Relaxed structures from a DFT study of NbBr5 adsorbed on Si-terminated NbSi2(10-12)

They can include metastable forms and reference structures, such as a clean host or a free molecule. Learned potentials proposed many of the starting structures, and made any amorphous part.

A slab (Br5Nb28Si60), relaxed in rev-vdW-DF2 with the first 45 atoms held:
93
Lattice="14.3393 0 0 -4.658 10.7008 0 0 0 25" pbc="T T F"
Si 10.837 1.617 6
Si 6.56 2.243 6.037
Si -0.275 5.184 6
Si 9.787 5.81 6.037
Si 2.952 8.751 6
Si -1.325 9.377 6.037
Si 13.782 0.504 6.487
Si 2.67 4.071 6.487
Si 5.897 7.638 6.487
Nb 8.364 0.541 6.881
Si 4.105 1.081 6.863
Nb 11.592 4.108 6.881
Si 7.332 4.648 6.863
Nb 0.479 7.674 6.881
Si 10.559 8.215 6.863
Nb 0.284 2.986 7.313
Nb 3.511 6.553 7.313
Nb 6.738 10.12 7.313
Nb 1.702 0.082 7.744
Nb 4.929 3.648 7.744
Nb 8.156 7.215 7.744
Si 9.119 3.031 7.763
Si -1.993 6.598 7.763
Si 1.234 10.165 7.763
Si 12.238 1.901 8.138
Si 1.126 5.468 8.138
Si 4.353 9.035 8.138
Si 6.803 2.023 8.588
Si 2.526 2.649 8.626
Si 10.03 5.59 8.588
Si 5.753 6.216 8.626
Si -1.082 9.157 8.588
Si 8.981 9.783 8.626
Si 9.748 0.911 9.076
Si -1.364 4.478 9.076
Si 1.863 8.045 9.076
Nb 4.331 0.947 9.47
Si 0.071 1.487 9.451
Nb 7.558 4.514 9.47
Si 3.298 5.054 9.451
Nb 10.785 8.081 9.47
Si 6.525 8.621 9.451
Nb 10.589 3.393 9.901
Nb -0.523 6.96 9.901
Nb 2.704 10.526 9.901
Si 5.059 3.409 10.318
Nb 0.887 4.06 10.323
Si 8.298 6.996 10.318
Si -2.784 10.566 10.313
Nb 12.016 0.504 10.443
Nb 4.12 7.67 10.419
Si 8.207 2.309 10.741
Si 11.443 5.872 10.722
Si 0.295 9.438 10.706
Si 9.329 9.558 11.03
Si 6.016 5.968 11.108
Si 2.73 2.42 11.228
Si 12.859 3.156 11.245
Si 1.742 6.652 11.218
Si 4.999 10.292 11.21
Si 5.718 1.334 11.731
Si 8.979 4.915 11.676
Si -2.18 8.448 11.657
Nb 0.321 1.351 12.047
Nb 3.517 4.905 12.033
Nb 6.781 8.445 11.974
Si 10.351 1.871 12.133
Si 2.398 9.011 12.111
Si -0.674 5.487 12.168
Nb 3.345 0.2 12.411
Nb 6.527 3.796 12.395
Nb 9.735 7.415 12.44
Nb 11.196 4.502 12.917
Nb 0.029 8.002 12.882
Nb 7.972 0.896 12.982
Si 1.213 3.699 12.98
Si 4.142 2.611 13.226
Si 7.373 6.208 13.232
Si 4.918 6.767 13.176
Si 4.495 9.066 13.207
Si 8.386 10.089 13.17
Si 12.528 1.972 13.319
Si -3.55 9.741 13.315
Si 8.724 3.412 13.645
Si 1.553 6.037 13.581
Si -2.276 6.939 13.589
Si 0.958 10.386 13.564
Nb 10.543 2.104 14.954
Br 7.007 10.32 15.244
Br 12.299 4.141 15.293
Br 8.371 0.596 15.573
Br 8.843 4.203 15.904
Br 10.948 1.926 17.51

A slab (Br5Nb28Si60), relaxed in rev-vdW-DF2 with the first 45 atoms held:
93
Lattice="14.3393 0 0 -4.658 10.7008 0 0 0 25" pbc="T T F"
Si 10.837 1.617 6
Si 6.56 2.243 6.037
Si -0.275 5.184 6
Si 9.787 5.81 6.037
Si 2.952 8.751 6
Si -1.325 9.377 6.037
Si 13.782 0.504 6.487
Si 2.67 4.071 6.487
Si 5.897 7.638 6.487
Nb 8.364 0.541 6.881
Si 4.105 1.081 6.863
Nb 11.592 4.108 6.881
Si 7.332 4.648 6.863
Nb 0.479 7.674 6.881
Si 10.559 8.215 6.863
Nb 0.284 2.986 7.313
Nb 3.511 6.553 7.313
Nb 6.738 10.12 7.313
Nb 1.702 0.082 7.744
Nb 4.929 3.648 7.744
Nb 8.156 7.215 7.744
Si 9.119 3.031 7.763
Si -1.993 6.598 7.763
Si 1.234 10.165 7.763
Si 12.238 1.901 8.138
Si 1.126 5.468 8.138
Si 4.353 9.035 8.138
Si 6.803 2.023 8.588
Si 2.526 2.649 8.626
Si 10.03 5.59 8.588
Si 5.753 6.216 8.626
Si -1.082 9.157 8.588
Si 8.981 9.783 8.626
Si 9.748 0.911 9.076
Si -1.364 4.478 9.076
Si 1.863 8.045 9.076
Nb 4.331 0.947 9.47
Si 0.071 1.487 9.451
Nb 7.558 4.514 9.47
Si 3.298 5.054 9.451
Nb 10.785 8.081 9.47
Si 6.525 8.621 9.451
Nb 10.589 3.393 9.901
Nb -0.523 6.96 9.901
Nb 2.704 10.526 9.901
Nb 12.008 0.518 10.327
Si 5.082 3.43 10.31
Nb 0.891 4.07 10.317
Si 8.31 6.993 10.311
Nb 4.115 7.63 10.315
Si -2.788 10.561 10.309
Si 8.221 2.302 10.71
Si 11.45 5.866 10.738
Si 0.336 9.447 10.726
Si 12.855 3.084 11.149
Si 1.717 6.604 11.138
Si 2.721 2.439 11.249
Si 5.953 6.004 11.249
Si 9.173 9.575 11.246
Si 4.956 10.19 11.165
Si 5.71 1.341 11.686
Si 8.953 4.91 11.702
Si -2.134 8.464 11.708
Nb 0.329 1.395 12.022
Nb 3.531 4.941 12.032
Nb 6.768 8.511 12.053
Si 10.482 1.868 12.219
Si -0.683 5.433 12.155
Si 2.564 9.041 12.213
Nb 3.36 0.219 12.393
Nb 6.579 3.781 12.39
Nb 9.805 7.362 12.394
Si 12.295 0.234 12.949
Nb 7.955 0.867 12.867
Nb 11.226 4.414 12.916
Si 4.413 7.433 12.938
Nb 0.133 8.008 12.902
Si 1.136 3.905 12.97
Si 4.183 2.641 13.2
Si 7.418 6.207 13.209
Si -3.69 9.793 13.186
Si 8.868 3.229 13.499
Si 12.973 2.577 13.616
Si 2.114 6.486 13.633
Si -2.343 6.882 13.633
Si 5.019 9.846 13.582
Si 1.028 10.483 13.585
Nb -0.72 5.486 15.022
Br 11.068 4.722 15.544
Br -0.319 8.126 15.525
Br -0.571 2.72 15.83
Br 2.006 5.656 15.85
Br -0.852 5.59 17.629

A slab (Br5Nb28Si60), relaxed in rev-vdW-DF2 with the first 45 atoms held:
93
Lattice="14.3393 0 0 -4.658 10.7008 0 0 0 25" pbc="T T F"
Si 10.837 1.617 6
Si 6.56 2.243 6.037
Si -0.275 5.184 6
Si 9.787 5.81 6.037
Si 2.952 8.751 6
Si -1.325 9.377 6.037
Si 13.782 0.504 6.487
Si 2.67 4.071 6.487
Si 5.897 7.638 6.487
Nb 8.364 0.541 6.881
Si 4.105 1.081 6.863
Nb 11.592 4.108 6.881
Si 7.332 4.648 6.863
Nb 0.479 7.674 6.881
Si 10.559 8.215 6.863
Nb 0.284 2.986 7.313
Nb 3.511 6.553 7.313
Nb 6.738 10.12 7.313
Nb 1.702 0.082 7.744
Nb 4.929 3.648 7.744
Nb 8.156 7.215 7.744
Si 9.119 3.031 7.763
Si -1.993 6.598 7.763
Si 1.234 10.165 7.763
Si 12.238 1.901 8.138
Si 1.126 5.468 8.138
Si 4.353 9.035 8.138
Si 6.803 2.023 8.588
Si 2.526 2.649 8.626
Si 10.03 5.59 8.588
Si 5.753 6.216 8.626
Si -1.082 9.157 8.588
Si 8.981 9.783 8.626
Si 9.748 0.911 9.076
Si -1.364 4.478 9.076
Si 1.863 8.045 9.076
Nb 4.331 0.947 9.47
Si 0.071 1.487 9.451
Nb 7.558 4.514 9.47
Si 3.298 5.054 9.451
Nb 10.785 8.081 9.47
Si 6.525 8.621 9.451
Nb 10.589 3.393 9.901
Nb -0.523 6.96 9.901
Nb 2.704 10.526 9.901
Nb 12.003 0.503 10.317
Si 5.083 3.426 10.311
Nb 0.888 4.063 10.315
Si 8.324 6.995 10.309
Nb 4.123 7.652 10.326
Si -2.803 10.564 10.31
Si 8.222 2.299 10.737
Si 11.448 5.88 10.726
Si 0.336 9.436 10.71
Si 12.829 3.037 11.138
Si 4.97 10.219 11.15
Si 2.726 2.437 11.249
Si 5.946 6.009 11.246
Si 1.729 6.623 11.165
Si 9.175 9.572 11.249
Si 5.726 1.344 11.702
Si 8.978 4.896 11.709
Si -2.176 8.475 11.686
Nb 0.304 1.374 12.032
Nb 6.783 8.53 12.022
Nb 3.541 4.944 12.052
Si 10.429 1.865 12.156
Si -0.663 5.474 12.213
Si 2.596 9.002 12.218
Nb 3.352 0.214 12.389
Nb 6.577 3.796 12.394
Nb 9.814 7.353 12.393
Nb 7.997 0.848 12.916
Si 1.185 3.865 12.938
Nb 11.245 4.441 12.902
Si 4.409 7.365 12.949
Nb 0.07 8 12.868
Si 12.248 0.339 12.97
Si 4.19 2.64 13.209
Si 7.423 6.225 13.187
Si -3.702 9.774 13.2
Si 0.983 10.363 13.499
Si -1.114 2.919 13.633
Si 8.767 3.315 13.635
Si 1.79 6.277 13.581
Si -2.2 6.915 13.585
Si 5.081 9.704 13.617
Nb 10.39 1.915 15.021
Br 7.837 1.151 15.545
Br 10.79 4.554 15.524
Br 13.116 2.087 15.849
Br 5.881 9.85 15.829
Br 10.255 2.018 17.628

A slab (Br5Nb28Si60), relaxed in rev-vdW-DF2 with the first 45 atoms held:
93
Lattice="14.3393 0 0 -4.658 10.7008 0 0 0 25" pbc="T T F"
Si 10.837 1.617 6
Si 6.56 2.243 6.037
Si -0.275 5.184 6
Si 9.787 5.81 6.037
Si 2.952 8.751 6
Si -1.325 9.377 6.037
Si 13.782 0.504 6.487
Si 2.67 4.071 6.487
Si 5.897 7.638 6.487
Nb 8.364 0.541 6.881
Si 4.105 1.081 6.863
Nb 11.592 4.108 6.881
Si 7.332 4.648 6.863
Nb 0.479 7.674 6.881
Si 10.559 8.215 6.863
Nb 0.284 2.986 7.313
Nb 3.511 6.553 7.313
Nb 6.738 10.12 7.313
Nb 1.702 0.082 7.744
Nb 4.929 3.648 7.744
Nb 8.156 7.215 7.744
Si 9.119 3.031 7.763
Si -1.993 6.598 7.763
Si 1.234 10.165 7.763
Si 12.238 1.901 8.138
Si 1.126 5.468 8.138
Si 4.353 9.035 8.138
Si 6.803 2.023 8.588
Si 2.526 2.649 8.626
Si 10.03 5.59 8.588
Si 5.753 6.216 8.626
Si -1.082 9.157 8.588
Si 8.981 9.783 8.626
Si 9.748 0.911 9.076
Si -1.364 4.478 9.076
Si 1.863 8.045 9.076
Nb 4.331 0.947 9.47
Si 0.071 1.487 9.451
Nb 7.558 4.514 9.47
Si 3.298 5.054 9.451
Nb 10.785 8.081 9.47
Si 6.525 8.621 9.451
Nb 10.589 3.393 9.901
Nb -0.523 6.96 9.901
Nb 2.704 10.526 9.901
Nb 12.001 0.496 10.306
Si 5.096 3.414 10.345
Nb 0.892 4.059 10.32
Si 8.315 6.99 10.316
Si -2.782 10.548 10.344
Nb 4.128 7.622 10.357
Si 8.199 2.289 10.719
Si 11.443 5.88 10.72
Si 0.306 9.437 10.72
Si 5.977 5.942 11.137
Si 2.699 2.357 11.159
Si 12.845 3.066 11.159
Si 1.723 6.66 11.197
Si 9.177 9.553 11.213
Si 4.981 10.254 11.18
Si 8.966 4.88 11.694
Si -2.196 8.477 11.723
Si 5.68 1.322 11.754
Nb 0.304 1.362 12.026
Nb 3.506 4.986 11.968
Nb 6.776 8.522 12.019
Si -0.707 5.431 12.138
Si 2.516 8.991 12.087
Si 10.5 1.86 12.179
Nb 9.807 7.333 12.398
Nb 3.33 0.201 12.543
Nb 6.512 3.778 12.519
Nb 0.045 7.934 12.822
Nb 7.938 0.84 12.879
Nb 11.207 4.428 12.886
Si 12.322 0.177 12.96
Si 1.233 3.675 12.981
Si 7.404 6.297 13.112
Si 4.697 6.998 13.08
Si 3.876 2.866 13.193
Si -3.773 9.762 13.21
Si 4.635 9.281 13.359
Si 12.848 2.566 13.537
Si 8.875 3.148 13.451
Si 1.489 5.971 13.568
Si -2.204 6.864 13.597
Si 1.073 10.076 13.662
Nb 5.428 1.639 14.632
Br 6.146 4.115 15.224
Br 3.058 0.542 15.264
Br 9.892 4.133 15.325
Br 4.402 10.637 15.283
Br 6.059 1.187 17.025
